Relaxed crystal structures

Ca5Nb4O15 (P-3c1), relaxed in HSE06:
{"group": "P-3c1", "cell": {"a": 5.5, "c": 22.649}, "sites": [["Ca", "2a", 0, 0, 0.25], ["Ca", "4d", "1/3", "2/3", 0.02], ["Ca", "4d", "1/3", "2/3", 0.3648], ["Nb", "4c", 0, 0, 0.0919], ["Nb", "4d", "1/3", "2/3", 0.1978], ["O", "6f", 0.4258, 0, 0.25], ["O", "12g", 0.0659, 0.3321, 0.4439], ["O", "12g", 0.0842, 0.3271, 0.6548]]}

Ca5Ta4O15 (P-3c1), relaxed in HSE06:
{"group": "P-3c1", "cell": {"a": 5.501, "c": 22.768}, "sites": [["Ca", "2a", 0, 0, 0.25], ["Ca", "4d", "1/3", "2/3", 0.0188], ["Ca", "4d", "1/3", "2/3", 0.3674], ["Ta", "4c", 0, 0, 0.0932], ["Ta", "4d", "1/3", "2/3", 0.1982], ["O", "6f", 0.426, 0, 0.25], ["O", "12g", 0.0641, 0.3323, 0.4436], ["O", "12g", 0.083, 0.3253, 0.6552]]}
